Relaxed point defects in La4Bi2O9 (P1)

Each is one defect in a periodic cell, named by the atoms that it adds and removes. Nearby atoms may have rearranged, and its site needn't be the most stable one. Unless it was free, the lattice is the bulk crystal's, which may come from another functional.

One interstitial Zn atom (Bi8La16O36Zn, charge -1, atomic moments summing to 0.5 μB), loosely relaxed in r2SCAN:
61
Lattice="5.2116 -2.9928 8.7856 -6.417 -2.8743 8.8756 0.3817 -11.6773 0.1182" pbc="T T T"
O -1.008 -1.351 1.567
O -0.865 -4.391 1.737
La -0.041 -8.86 3.1
La 0.248 -2.901 3.147
O -1.077 -6.946 4.377
O -0.688 -12.873 4.474
O 0.955 -9.858 4.917
O 0.874 -4.109 5.046
La -0.051 -11.626 6.397
La -0.187 -5.85 6.374
Bi 2.386 -3.074 6.48
Bi -3.464 -2.931 6.529
Bi 2.538 -8.816 6.58
Bi -3.303 -8.828 6.659
O 4.142 -10.189 7.413
O -1.74 -4.414 7.361
O 4.07 -4.347 7.436
O 1.438 -13.145 7.537
O -4.382 -13.018 7.504
O -1.635 -10.234 7.461
O 4.126 -7.288 7.535
O -1.499 -13.092 7.722
O 4.357 -13.068 7.711
O -1.655 -7.313 7.68
O 1.221 -7.291 7.737
O -4.568 -7.198 7.681
O 1.335 -10.17 7.844
O 1.296 -4.293 7.874
O -4.499 -4.105 8.017
O -4.41 -10.059 8.065
La -0.134 -14.568 8.825
La 2.876 -11.694 8.924
La -0.399 -8.79 8.888
La 2.848 -5.85 8.937
La -2.987 -5.828 8.978
La -5.929 -14.278 9.095
La -2.912 -11.763 9.071
O 4.305 -10.213 10.323
O -1.477 -4.443 10.265
O -1.674 -10.215 10.485
O -1.202 -13.294 10.635
O 3.902 -13.28 10.634
O -1.553 -7.42 10.618
O -4.636 -12.609 10.699
O 1.601 -10.726 10.993
O 1.598 -5.307 11.034
O -4.194 -5.227 11.068
Bi -2.448 -14.99 11.633
Bi 2.987 -9.102 11.59
Bi 3.142 -15.188 11.769
Bi -2.615 -8.884 11.938
La -0.429 -5.868 11.986
La -0.289 -11.654 12.067
Zn -3.602 -12.51 12.532
O -1.211 -15.726 13.204
O -1.151 -9.772 13.245
O 0.484 -12.819 13.925
O 0.244 -6.911 13.908
La -0.668 -14.505 15.199
La -0.743 -8.601 15.267
La -0.981 -11.583 17.656

One interstitial Zn atom (Bi8La16O36Zn, charge +1, atomic moments summing to 0.6 μB), loosely relaxed in r2SCAN:
61
Lattice="5.2116 -2.9928 8.7856 -6.417 -2.8743 8.8756 0.3817 -11.6773 0.1182" pbc="T T T"
O -1.025 -1.505 1.534
O -0.71 -10.332 1.814
O -0.357 -4.59 2.099
La 0.263 -2.728 3.239
La 0.259 -8.764 3.266
Zn 0.597 -5.726 3.424
O -0.746 -12.721 4.447
O -0.714 -6.929 4.377
O 0.922 -4.423 4.835
O 1.058 -9.878 5.08
La 0.016 -11.631 6.432
La -0.229 -5.908 6.477
Bi 2.425 -3.119 6.522
Bi 2.542 -8.922 6.625
Bi -3.545 -3.099 6.568
Bi -3.33 -8.874 6.677
O 3.986 -4.518 7.395
O 4.207 -10.386 7.494
O -1.579 -10.281 7.532
O -1.807 -4.437 7.465
O 4.27 -13.331 7.618
O 1.438 -13.225 7.561
O -4.386 -13.173 7.728
O -1.467 -13.129 7.675
O -4.557 -7.356 7.742
O -1.676 -7.366 7.73
O 1.238 -7.385 7.657
O 4.137 -7.41 7.807
O 1.426 -10.208 7.932
O 1.248 -4.344 7.88
O -4.383 -10.194 8.027
O -4.577 -4.34 7.988
La -6.367 -2.896 8.842
La -0.184 -14.57 8.877
La -0.349 -8.81 8.943
La -2.775 -11.75 8.964
La 2.936 -11.82 8.96
La -6.149 -8.792 9.045
La 2.731 -5.95 8.971
La -2.993 -5.893 9.056
O 4.128 -10.358 10.434
O -1.593 -4.353 10.374
O -1.729 -10.196 10.515
O -1.461 -13.211 10.634
O -1.392 -7.35 10.647
O 1.421 -11.031 10.895
O 1.596 -5.154 11.077
O -4.195 -5.042 11.121
O -4.63 -9.907 11.413
Bi 2.648 -9.361 11.594
Bi 3.234 -15.053 11.653
Bi -2.534 -14.987 11.765
Bi -2.641 -8.879 11.876
La -0.375 -5.798 12.039
La -0.403 -11.717 12.101
O -1.268 -15.731 13.294
O -1.501 -9.979 13.337
O 0.328 -12.817 13.987
O 0.118 -7.025 13.956
La -0.619 -14.604 15.289
La -0.808 -8.859 15.314

One interstitial B atom (BBi8La16O36, charge +3), loosely relaxed in r2SCAN:
61
Lattice="5.2116 -2.9928 8.7856 -6.417 -2.8743 8.8756 0.3817 -11.6773 0.1182" pbc="T T T"
La 0.268 -5.882 0.24
O -0.85 -1.511 1.502
O 1.24 -5.786 2.528
Bi -1.666 -12.062 3.032
La 0.234 -3.051 3.006
La 0.305 -8.98 3.058
B 0.766 -5.843 3.813
O 0.138 -6.99 4.346
O -0.942 -1.599 4.354
O -0.406 -10.346 4.501
O 0.801 -4.746 4.657
La -0.113 -11.797 6.37
Bi 2.424 -3.051 6.507
La -0.198 -6.028 6.601
Bi -3.457 -3.138 6.572
Bi 2.692 -8.776 6.718
Bi -3.32 -8.933 6.819
O 3.975 -4.449 7.331
O 4.232 -13.244 7.457
O 4.185 -10.253 7.524
O -1.769 -4.545 7.492
O -4.372 -13.158 7.598
O -1.613 -10.415 7.632
O 1.4 -10.281 7.623
O -1.456 -13.255 7.709
O 1.454 -13.284 7.673
O 4.109 -7.427 7.684
O 1.209 -4.425 7.733
O -1.646 -7.473 7.813
O 1.294 -7.47 7.84
O -4.586 -7.362 7.848
O -4.536 -4.338 8.012
O -4.458 -10.227 8.152
La -0.503 -3.008 8.821
La 2.915 -11.787 8.86
La -2.775 -11.875 8.981
La -0.269 -8.998 9.008
La 2.718 -5.841 9.032
La -2.981 -5.933 9.078
O 4.42 -13.305 10.35
O -1.603 -4.422 10.39
O 4.14 -10.483 10.545
O -1.968 -10.258 10.591
O 3.682 -7.593 10.62
O -1.349 -13.206 10.694
O 1.27 -10.257 10.703
O -1.228 -7.443 10.795
O 1.554 -4.851 10.949
O -4.143 -5.189 11.209
Bi 2.888 -9.245 11.686
Bi -2.546 -15.053 11.752
Bi -2.501 -8.745 11.929
La -0.304 -11.615 12.059
La -0.252 -5.694 12.068
O -1.262 -15.695 13.286
O -1.269 -9.867 13.292
O 0.197 -7.031 13.93
O 0.341 -12.709 13.982
La -0.604 -14.531 15.241
La -0.732 -8.804 15.303
La -1.159 -5.845 17.501

One interstitial B atom (BBi8La16O36, charge +1), loosely relaxed in r2SCAN:
61
Lattice="5.2116 -2.9928 8.7856 -6.417 -2.8743 8.8756 0.3817 -11.6773 0.1182" pbc="T T T"
O -0.752 -10.304 1.795
La 0.04 -2.919 3.128
La 0.185 -8.757 3.272
O -1.097 -7.033 4.444
O -0.792 -12.924 4.506
O 0.683 -4.119 5.029
O 0.826 -9.947 5.141
La -0.357 -5.891 6.413
La -0.096 -11.697 6.464
Bi 2.172 -3.171 6.462
Bi 2.395 -8.943 6.582
Bi -3.411 -2.888 6.58
Bi -3.423 -8.858 6.677
O 3.874 -4.52 7.405
O -1.953 -4.358 7.413
O 4.139 -10.311 7.469
O 4.306 -13.222 7.627
O -1.666 -10.319 7.583
O 1.133 -7.404 7.575
O 4.014 -7.378 7.61
O -4.717 -7.283 7.617
O -1.617 -13.254 7.715
O 1.344 -13.266 7.668
O -4.399 -13.138 7.725
O -4.741 -4.299 7.66
O 1.085 -4.442 7.812
O 1.347 -10.217 7.985
O -4.481 -10.124 8.038
O -1.734 -7.218 8.025
La 5.348 -8.803 8.885
La -3.332 -5.768 8.906
La -0.557 -2.988 8.86
La 2.947 -11.822 8.961
La -0.387 -8.811 8.969
La 2.665 -5.934 8.96
La -2.92 -11.681 9.093
O -1.85 -4.473 10.347
O 3.998 -4.427 10.337
O 4.272 -10.3 10.378
O -1.598 -10.212 10.584
O 4.06 -7.425 10.583
O -1.434 -13.297 10.671
O 1.212 -4.357 10.776
O -4.538 -4.853 10.904
O 1.738 -11.209 11.045
O -4.345 -10.971 11.05
O 0.09 -7.724 11.199
Bi 2.877 -9.324 11.631
Bi -2.729 -14.883 11.694
Bi -3.195 -9.268 11.716
Bi 3.287 -14.855 11.76
La -0.4 -5.377 11.92
La -0.23 -11.663 12.024
B -0.011 -8.143 12.524
O 0.081 -9.426 12.974
O -1.405 -15.547 13.237
O -0.272 -7.153 13.484
O 0.301 -12.707 14.03
La -0.986 -8.838 15.211
La -0.696 -14.56 15.323
La -1.246 -5.887 17.583

One interstitial B atom (BBi8La16O36, charge -1), loosely relaxed in r2SCAN:
61
Lattice="5.2116 -2.9928 8.7856 -6.417 -2.8743 8.8756 0.3817 -11.6773 0.1182" pbc="T T T"
O -0.766 -7.225 1.631
O -1.05 -10.225 2
La 0.084 -2.789 3.017
La 0.432 -8.85 3.175
Bi 2.283 -5.397 3.849
O -0.787 -12.845 4.496
O -1.129 -7.257 4.517
O 0.439 -4.387 4.674
O 0.963 -9.94 5.107
La -0.261 -5.916 6.362
La -0.002 -11.716 6.49
Bi 2.488 -8.867 6.542
Bi -3.465 -2.92 6.47
Bi 2.566 -3.002 6.617
Bi -3.289 -8.813 6.752
O -1.813 -4.457 7.426
O -4.291 -13.041 7.544
O -1.564 -10.291 7.527
O 4.21 -10.246 7.464
O -4.665 -7.156 7.508
O 4.078 -7.248 7.486
O 4.039 -4.326 7.51
O 1.197 -7.387 7.631
O 4.36 -13.22 7.748
O 1.216 -4.357 7.699
O -1.455 -13.184 7.811
O 1.469 -13.174 7.816
O -4.612 -4.173 7.803
O 1.443 -10.189 7.928
O -1.758 -7.312 7.928
O -4.366 -10.025 8.165
La -0.311 -8.824 8.848
La -0.508 -3.019 8.806
La 2.747 -5.836 8.917
La -3.253 -5.702 8.896
La 3.009 -11.719 9.036
La -2.846 -11.78 9.129
La -5.757 -14.405 9.288
O 3.983 -4.306 10.346
O 4.174 -7.258 10.413
O -1.863 -4.412 10.367
O -4.485 -12.749 10.537
O -1.234 -13.267 10.734
O -1.489 -10.173 10.652
O -4.679 -4.46 10.713
O 1.267 -4.854 10.896
O 1.711 -10.827 11.061
O -0.807 -7.94 11.106
B -1.136 -9.202 11.583
Bi -2.673 -14.78 11.71
Bi 3.103 -9.256 11.726
Bi 3.1 -14.969 11.8
La -0.57 -5.716 12.019
La -0.088 -11.784 12.094
O -0.949 -9.609 12.882
O -1.39 -15.616 13.313
O 0.115 -6.711 13.91
O 0.421 -12.811 14.03
La -0.933 -8.564 15.107
La -0.626 -14.571 15.305
La -1.018 -11.522 17.67

One interstitial B atom (BBi8La16O36, atomic moments summing to 0.6 μB), relaxed in r2SCAN:
61
Lattice="5.2116 -2.9928 8.7856 -6.417 -2.8743 8.8756 0.3817 -11.6773 0.1182" pbc="T T T"
O -0.782 -7.356 1.627
O -1.048 -4.387 1.775
La 0.449 -8.953 3.141
La 0.1 -2.841 3.115
O -0.935 -7.213 4.479
O -0.736 -12.952 4.551
O 0.851 -4.121 4.972
O 0.929 -10.043 5.07
La -0.295 -5.923 6.401
La -0.071 -11.691 6.488
Bi 2.258 -3.154 6.497
Bi -3.343 -2.884 6.481
Bi 2.38 -8.927 6.622
Bi -3.432 -8.85 6.76
O -4.338 -13.091 7.439
O -1.89 -4.392 7.365
O 4.066 -10.248 7.479
O 3.895 -4.454 7.472
O -1.647 -10.319 7.576
O 3.975 -7.315 7.564
O -4.742 -7.227 7.648
O -4.697 -4.221 7.602
O -1.591 -13.296 7.705
O 1.387 -13.251 7.723
O 1.107 -7.399 7.666
O 4.411 -13.144 7.813
O 1.112 -4.448 7.768
O 1.307 -10.203 8.002
O -1.749 -7.223 8.038
O -4.492 -10.103 8.148
La 5.306 -8.731 8.851
La -3.323 -5.688 8.87
La -0.504 -3.022 8.881
La 2.943 -11.804 9.016
La -0.432 -8.813 9.018
La 2.666 -5.885 8.981
La -2.936 -11.823 9.079
La -5.895 -14.471 9.152
O -1.959 -4.368 10.326
O 3.914 -4.402 10.408
O -4.465 -12.964 10.541
O -1.838 -10.162 10.648
O -1.351 -13.212 10.661
O -4.708 -4.549 10.698
O 1.064 -4.257 10.694
O 4.171 -13.298 10.755
O 1.717 -11.076 11.067
O 0.202 -7.696 11.203
Bi -2.838 -14.658 11.627
Bi 3.046 -9.401 11.722
Bi -3.327 -8.981 11.742
Bi 3.166 -14.897 11.857
La -0.561 -5.304 11.91
La -0.253 -11.571 12.059
B -0.026 -8.088 12.506
O 0.072 -9.371 13.002
O -1.399 -15.479 13.259
O -0.417 -7.113 13.435
O 0.25 -12.591 14.079
La -0.989 -8.721 15.237
La -0.729 -14.555 15.318

One interstitial B atom (BBi8La16O36, charge +2, atomic moments summing to 0.6 μB), loosely relaxed in r2SCAN:
61
Lattice="5.2116 -2.9928 8.7856 -6.417 -2.8743 8.8756 0.3817 -11.6773 0.1182" pbc="T T T"
O -0.772 -10.296 1.773
La 0.047 -2.934 3.14
La 0.099 -8.765 3.295
O -1.139 -7.011 4.437
O -0.784 -12.947 4.506
O 0.732 -4.185 4.997
O 0.785 -9.918 5.147
La -0.351 -5.886 6.402
Bi 2.184 -3.167 6.443
La -0.088 -11.706 6.453
Bi 2.388 -8.94 6.552
Bi -3.397 -2.884 6.575
Bi -3.397 -8.854 6.74
O 4.135 -10.289 7.441
O 3.873 -4.497 7.396
O -1.939 -4.357 7.4
O 4.311 -13.205 7.6
O -1.649 -10.343 7.619
O 1.138 -7.405 7.556
O 3.999 -7.358 7.571
O -1.609 -13.259 7.706
O 1.352 -13.26 7.66
O -4.387 -13.124 7.704
O -4.706 -7.272 7.673
O -4.722 -4.277 7.68
O 1.088 -4.433 7.794
O 1.372 -10.21 7.954
O -4.469 -10.111 8.107
O -1.734 -7.249 8.061
La 5.3 -8.787 8.85
La 2.953 -11.817 8.939
La 2.661 -5.905 8.95
La -3.297 -5.741 8.906
La -0.535 -2.986 8.852
La -0.339 -8.819 8.955
La -2.905 -11.729 9.08
O -1.811 -4.462 10.344
O 4.046 -4.428 10.328
O 4.27 -10.288 10.376
O -1.647 -10.199 10.587
O 4.047 -7.429 10.574
O -1.428 -13.283 10.668
O 1.253 -4.391 10.757
O 1.726 -11.185 11.019
O -4.458 -4.971 10.969
O -4.313 -10.966 11.201
O -0.014 -7.733 11.198
Bi 2.872 -9.287 11.605
Bi -2.719 -14.905 11.688
Bi 3.306 -14.88 11.748
Bi -3.166 -9.306 11.713
La -0.378 -5.363 11.933
La -0.181 -11.713 12.035
B -0.139 -8.153 12.517
O -0.126 -9.45 12.961
O -1.379 -15.509 13.226
O -0.364 -7.162 13.481
O 0.339 -12.693 14.056
La -0.683 -14.542 15.317
La -0.951 -8.811 15.257
La -1.25 -5.852 17.568

One interstitial Al atom (AlBi8La16O36, charge +3), loosely relaxed in r2SCAN:
61
Lattice="5.2116 -2.9928 8.7856 -6.417 -2.8743 8.8756 0.3817 -11.6773 0.1182" pbc="T T T"
O -0.985 -1.543 1.525
O -0.686 -10.343 1.775
O -0.274 -4.698 2.148
O 1.538 -6.967 2.792
La 0.306 -2.681 3.231
La 0.112 -8.85 3.308
Al 0.428 -5.739 3.385
O -0.946 -6.7 4.187
O -0.694 -12.719 4.436
O 0.888 -4.642 4.654
O 0.888 -9.769 5.167
La 0.004 -11.642 6.453
La -0.245 -5.899 6.508
Bi -3.525 -3.116 6.524
Bi 2.471 -3.074 6.496
Bi -3.358 -8.908 6.627
Bi 2.506 -8.918 6.695
O -1.788 -4.453 7.449
O 3.991 -4.487 7.365
O 4.187 -10.425 7.458
O -1.607 -10.304 7.518
O 4.27 -13.369 7.593
O 1.468 -13.227 7.553
O -4.38 -13.203 7.681
O -1.447 -13.152 7.651
O -4.563 -7.368 7.675
O -1.707 -7.362 7.672
O 1.194 -7.377 7.727
O 4.095 -7.426 7.799
O 1.235 -4.349 7.777
O -4.568 -4.354 7.945
O -4.381 -10.217 8.008
O 1.424 -10.198 8.067
La -6.314 -2.918 8.836
La -0.172 -14.582 8.87
La 2.967 -11.872 8.935
La -2.779 -11.807 8.932
La -6.124 -8.81 8.924
La -0.448 -8.805 8.906
La 2.712 -5.887 8.903
La -3.017 -5.878 9.028
O 4.132 -10.307 10.319
O -1.587 -4.38 10.35
O -1.822 -10.232 10.508
O -1.4 -13.221 10.61
O -1.422 -7.381 10.657
O 1.629 -5.19 11.043
O -4.222 -4.989 11.072
O 1.669 -11.108 11.311
Bi 2.728 -9.307 11.473
Bi 3.25 -15.105 11.645
Bi -2.492 -14.979 11.741
Bi -2.66 -8.866 11.865
La -0.362 -5.814 12.02
La -0.422 -11.714 12.125
O -1.264 -15.779 13.275
O -1.475 -9.91 13.297
O 0.174 -7.064 13.909
O 0.233 -12.791 14.016
La -0.625 -14.64 15.254
La -0.798 -8.837 15.274

One interstitial Al atom (AlBi8La16O36, charge +1), loosely relaxed in r2SCAN:
61
Lattice="5.2116 -2.9928 8.7856 -6.417 -2.8743 8.8756 0.3817 -11.6773 0.1182" pbc="T T T"
La 0.009 -0.136 0.043
O -1.107 -4.463 1.847
O -0.741 -10.358 1.855
La 0.06 -2.857 3.096
La 0.27 -8.786 3.263
O -0.974 -7.03 4.402
O -0.811 -12.946 4.55
O 0.761 -4.064 4.973
O 0.863 -9.999 5.128
La -0.328 -5.8 6.329
La -0.057 -11.712 6.492
Bi 2.466 -8.956 6.512
Bi 2.256 -3.174 6.517
Bi -3.354 -2.757 6.63
Bi -3.399 -8.834 6.709
O 4.213 -10.35 7.431
O 1.135 -7.387 7.393
O -4.776 -4.281 7.443
O -1.953 -4.254 7.401
O 3.85 -4.561 7.5
O 3.969 -7.41 7.627
O -4.739 -7.282 7.63
O 1.385 -13.274 7.718
O 4.371 -13.294 7.681
O -1.622 -10.29 7.667
O -1.561 -13.186 7.787
O 1.078 -4.453 7.821
O -1.737 -7.132 7.947
O -4.309 -13.136 7.955
O 1.423 -10.185 7.953
O -4.434 -10.109 8.089
La -0.302 -8.688 8.812
La -3.373 -5.679 8.797
La 5.364 -8.804 8.876
La -0.493 -3.005 8.948
La 2.999 -11.838 8.962
La 2.589 -6 9.004
La -2.884 -11.616 9.197
O 4.327 -10.338 10.361
O -1.91 -4.498 10.383
O 3.843 -4.483 10.392
O -4.735 -4.548 10.627
O -1.471 -13.251 10.743
O 1.027 -4.154 10.808
O 0.459 -7.567 10.885
O 1.755 -11.269 11.006
O -1.439 -9.697 10.998
O -4.212 -10.952 11.101
Bi 2.946 -9.33 11.621
Bi -2.716 -14.841 11.726
Bi 3.226 -14.838 11.82
La -0.49 -5.48 11.929
Bi -3.43 -9.065 11.952
Al -0.414 -8.603 12.022
La -0.07 -11.798 12.15
O -1.372 -7.477 12.98
O 0.273 -9.685 13.205
O -1.372 -15.557 13.276
O 0.491 -12.907 14.044
La -1.069 -8.837 15.135
La -0.629 -14.635 15.388

One interstitial Al atom (AlBi8La16O36, charge -1), loosely relaxed in r2SCAN:
61
Lattice="5.2116 -2.9928 8.7856 -6.417 -2.8743 8.8756 0.3817 -11.6773 0.1182" pbc="T T T"
La 0.155 -5.736 0.109
O -0.838 -7.32 1.613
O -1.11 -4.414 1.849
La 0.444 -8.878 3.125
La 0.165 -2.891 3.135
O -0.95 -7.102 4.433
O -0.672 -13.016 4.586
O 0.886 -9.999 5.047
O 0.91 -4.159 4.974
La -0.245 -5.876 6.359
La -0.038 -11.675 6.461
Bi 2.341 -3.142 6.531
Bi -3.321 -2.857 6.533
Bi 2.462 -8.874 6.595
Bi -3.381 -8.862 6.741
O -1.841 -4.353 7.382
O -4.306 -13.065 7.49
O -1.671 -10.303 7.507
O 4.138 -10.228 7.459
O 1.163 -7.363 7.594
O 3.984 -7.32 7.627
O 3.897 -4.428 7.564
O -1.573 -13.261 7.736
O 1.41 -13.23 7.712
O -4.711 -7.219 7.709
O -4.63 -4.191 7.675
O 4.408 -13.161 7.779
O 1.138 -4.414 7.8
O 1.37 -10.179 7.936
O -1.729 -7.22 7.9
O -4.478 -10.096 8.125
La -0.388 -8.779 8.91
La -3.244 -5.727 8.895
La -0.482 -3 8.882
La 2.962 -11.774 8.995
La 2.666 -5.85 9.037
La -5.877 -14.416 9.169
La -2.914 -11.75 9.156
O -1.856 -4.384 10.357
O 4.03 -4.396 10.441
O -4.51 -12.864 10.503
O -1.353 -13.216 10.643
O 4.173 -13.277 10.715
O -1.673 -10.028 10.697
O -4.598 -4.655 10.771
O 1.208 -4.307 10.765
O -0.088 -7.512 10.911
O 1.693 -11.032 10.994
Bi -2.777 -14.724 11.647
Bi 3.007 -9.324 11.689
Bi -3.526 -8.995 11.725
Bi 3.251 -14.904 11.881
La -0.482 -5.343 12.002
La -0.174 -11.685 12.084
Al -0.863 -8.385 12.227
O -0.222 -9.684 13.206
O -1.443 -15.444 13.269
O -0.863 -7.095 13.472
O 0.482 -12.837 13.998
La -0.671 -14.545 15.324
La -0.966 -8.694 15.294

One interstitial Al atom (AlBi8La16O36, charge -3), loosely relaxed in r2SCAN:
61
Lattice="5.2116 -2.9928 8.7856 -6.417 -2.8743 8.8756 0.3817 -11.6773 0.1182" pbc="T T T"
La 0.141 -5.683 0.121
O -0.85 -7.237 1.654
O -0.891 -10.164 1.913
La 0.217 -2.761 3.053
La 0.439 -8.848 3.169
O -1.095 -7.2 4.491
O 0.933 -4.564 4.566
O 1.119 -13.335 5.123
O 0.9 -9.93 5.112
La -0.234 -5.926 6.318
Bi 2.234 -2.847 6.443
La 0.113 -11.693 6.451
Bi 2.513 -8.873 6.588
Bi -3.276 -2.799 6.55
Bi -3.337 -8.877 6.787
O -1.818 -4.365 7.346
O 4.186 -10.237 7.482
O -4.276 -13.057 7.562
O -1.639 -10.306 7.56
O 1.177 -7.377 7.562
O 3.972 -7.32 7.584
O 1.116 -4.348 7.59
O -4.611 -4.17 7.566
O 4.347 -13.176 7.704
O -4.704 -7.214 7.693
O 3.996 -4.405 7.69
O -1.493 -13.263 7.752
O 1.444 -13.206 7.913
O 1.424 -10.211 7.914
O -1.721 -7.23 7.904
O -4.444 -10.079 8.203
La -3.267 -5.693 8.826
La -0.339 -8.806 8.917
La 2.675 -5.761 9.004
La -0.394 -3.096 8.964
La 3.008 -11.779 9.088
La -5.889 -14.452 9.233
La -2.851 -11.729 9.207
O -1.952 -4.414 10.385
O -4.754 -4.46 10.52
O -4.411 -12.83 10.592
O 4.034 -7.311 10.556
O 0.996 -4.657 10.571
O 3.888 -4.285 10.572
O -1.373 -13.261 10.703
O -1.589 -10.013 10.756
O -0.274 -7.625 10.917
O 1.683 -10.804 10.988
Bi 2.743 -14.642 11.551
Bi -2.8 -14.706 11.67
Bi 3.023 -9.215 11.724
Bi -4.135 -8.58 11.997
La -0.594 -5.536 12.009
La -0.093 -11.74 12.071
Al -1.181 -8.68 12.065
O -0.515 -9.854 13.239
O -1.388 -15.444 13.286
O -1.138 -7.305 13.36
O 0.541 -12.867 14.015
La -0.635 -14.555 15.334
La -1.023 -8.655 15.261

One interstitial Al atom (AlBi8La16O36, charge -2, atomic moments summing to 0.6 μB), loosely relaxed in r2SCAN:
61
Lattice="5.2116 -2.9928 8.7856 -6.417 -2.8743 8.8756 0.3817 -11.6773 0.1182" pbc="T T T"
O -1.122 -1.357 1.632
O -0.993 -4.447 1.87
O -0.875 -10.154 1.998
O -0.434 -7.148 2.061
La 0.725 -9.022 3.033
Al -0.708 -5.726 3.062
La 0.231 -2.684 3.141
O 0.55 -5.119 4.132
O -1.986 -5.981 4.285
O 0.712 -1.699 5.073
O 0.961 -9.799 5.162
La -0.257 -5.831 6.324
La 0.159 -11.687 6.492
Bi -3.344 -3.009 6.463
Bi -3.401 -8.895 6.596
Bi 2.444 -2.733 6.626
Bi 2.492 -8.864 6.678
O -4.33 -13.155 7.386
O -1.732 -4.432 7.445
O -1.643 -10.269 7.456
O -1.701 -7.327 7.506
O 4.069 -4.346 7.45
O 1.209 -7.326 7.629
O 4.15 -7.282 7.611
O 1.189 -4.317 7.581
O -1.415 -13.226 7.655
O 4.177 -10.256 7.669
O -4.586 -7.287 7.724
O 4.341 -13.152 7.829
O -4.531 -4.254 7.783
O 1.566 -13.091 8.016
O -4.452 -10.166 8.014
O 1.393 -10.158 8
La -0.501 -8.783 8.865
La -6.132 -8.629 8.938
La 2.758 -5.772 8.887
La -0.438 -2.96 8.865
La -2.82 -11.837 8.991
La -2.996 -5.874 8.957
La -5.826 -14.464 9.124
La 2.993 -11.629 9.336
O -4.388 -12.991 10.417
O -1.464 -7.223 10.448
O -1.759 -4.312 10.359
O -1.353 -13.257 10.595
O -1.68 -10.224 10.551
O 1.3 -5.132 10.79
O -4.458 -4.765 10.783
O 1.452 -10.747 10.976
Bi 2.873 -14.856 11.523
Bi -2.692 -14.848 11.694
Bi -3.166 -8.941 11.662
La -0.567 -5.729 11.937
La -0.323 -11.734 12.022
Bi 1.33 -8.761 12.184
O -1.472 -15.765 13.321
O 0.291 -9.961 13.517
O 0.409 -7.144 13.63
O 0.289 -12.954 13.908
La -0.685 -14.595 15.286
La -0.767 -8.683 15.256

One interstitial Al atom (AlBi8La16O36, atomic moments summing to 0.5 μB), loosely relaxed in r2SCAN:
61
Lattice="5.2116 -2.9928 8.7856 -6.417 -2.8743 8.8756 0.3817 -11.6773 0.1182" pbc="T T T"
La 0.007 -0.163 0.075
O -1.106 -4.483 1.836
O -0.788 -10.383 1.883
La 0.094 -2.885 3.084
La 0.248 -8.792 3.258
O -1.004 -7.037 4.392
O -0.678 -12.944 4.535
O 0.828 -4.132 4.924
O 0.86 -9.948 5.146
La -0.312 -5.804 6.329
La -0.047 -11.713 6.5
Bi 2.477 -8.966 6.513
Bi 2.287 -3.181 6.494
Bi -3.381 -8.827 6.711
Bi -3.422 -2.685 6.655
O 4.232 -10.371 7.427
O 1.151 -7.397 7.403
O -1.845 -4.336 7.44
O 3.848 -4.568 7.509
O -4.83 -4.313 7.45
O 3.98 -7.411 7.629
O -4.726 -7.285 7.619
O 1.411 -13.281 7.681
O 4.385 -13.321 7.685
O -1.61 -10.266 7.669
O -1.525 -13.115 7.805
O 1.106 -4.451 7.793
O -1.748 -7.186 7.929
O 1.441 -10.192 7.96
O -4.328 -13.12 8.061
O -4.415 -10.106 8.085
La -0.29 -8.691 8.816
La -3.338 -5.649 8.762
La 3.013 -11.858 8.948
La 5.373 -8.818 8.859
La -0.505 -3.019 8.915
La 2.58 -6 9.004
La -2.86 -11.592 9.221
O 4.322 -10.348 10.35
O -1.931 -4.453 10.395
O 3.831 -4.522 10.41
O -4.752 -4.563 10.599
O 1.014 -4.161 10.748
O -1.47 -13.219 10.76
O 0.445 -7.544 10.89
O 1.749 -11.265 10.992
O -1.461 -9.68 10.99
O -4.236 -10.935 11.11
Bi 2.935 -9.333 11.601
Bi -2.76 -14.806 11.701
Bi 3.203 -14.9 11.86
Bi -3.455 -9.044 11.981
Al -0.442 -8.577 12.015
La -0.493 -5.43 11.978
La -0.077 -11.786 12.154
O -1.422 -7.47 12.97
O 0.262 -9.658 13.186
O -1.493 -15.53 13.279
O 0.45 -12.877 14.052
La -1.068 -8.834 15.135
La -0.593 -14.674 15.375

One interstitial Al atom (AlBi8La16O36, charge +2, atomic moments summing to 0.6 μB), loosely relaxed in r2SCAN:
61
Lattice="5.2116 -2.9928 8.7856 -6.417 -2.8743 8.8756 0.3817 -11.6773 0.1182" pbc="T T T"
O -0.993 -1.537 1.532
O -0.691 -10.338 1.789
O -0.19 -4.659 2.165
O 1.617 -6.873 2.687
La 0.316 -2.674 3.24
La 0.219 -8.791 3.262
Al 0.472 -5.718 3.409
O -0.668 -6.772 4.293
O -0.726 -12.737 4.44
O 0.952 -4.589 4.664
O 0.99 -9.834 5.078
La 0.005 -11.636 6.427
La -0.227 -5.92 6.507
Bi -3.537 -3.12 6.542
Bi 2.467 -3.089 6.501
Bi 2.527 -8.914 6.628
Bi -3.353 -8.891 6.666
O 3.988 -4.503 7.38
O 1.449 -13.234 7.533
O 4.188 -10.397 7.477
O -1.596 -10.299 7.526
O -1.797 -4.452 7.456
O 4.261 -13.357 7.597
O -4.39 -13.194 7.689
O -1.455 -13.148 7.653
O -4.569 -7.376 7.737
O -1.678 -7.38 7.715
O 1.223 -7.397 7.691
O 4.119 -7.419 7.819
O 1.243 -4.348 7.806
O 1.416 -10.211 7.916
O -4.406 -10.215 8.024
O -4.573 -4.357 7.964
La -6.339 -2.91 8.835
La -0.181 -14.579 8.866
La -2.784 -11.789 8.93
La 2.917 -11.829 8.934
La -0.374 -8.845 8.944
La 2.71 -5.921 8.936
La -6.161 -8.814 9.01
La -2.996 -5.894 9.044
O -1.582 -4.367 10.365
O 4.056 -10.357 10.454
O -1.851 -10.208 10.517
O -1.489 -13.226 10.61
O -1.379 -7.372 10.654
O 1.302 -11.064 10.782
O 1.602 -5.131 11.03
O -4.201 -5.003 11.078
Bi 3.254 -15.069 11.642
Bi 2.52 -9.489 11.641
Bi -2.507 -14.988 11.761
Bi -2.641 -8.83 11.888
La -0.349 -5.803 12.027
La -0.47 -11.727 12.095
O -1.249 -15.768 13.289
O -1.488 -9.943 13.319
O 0.146 -7.058 13.93
O 0.292 -12.807 13.98
La -0.627 -14.618 15.266
La -0.8 -8.86 15.303
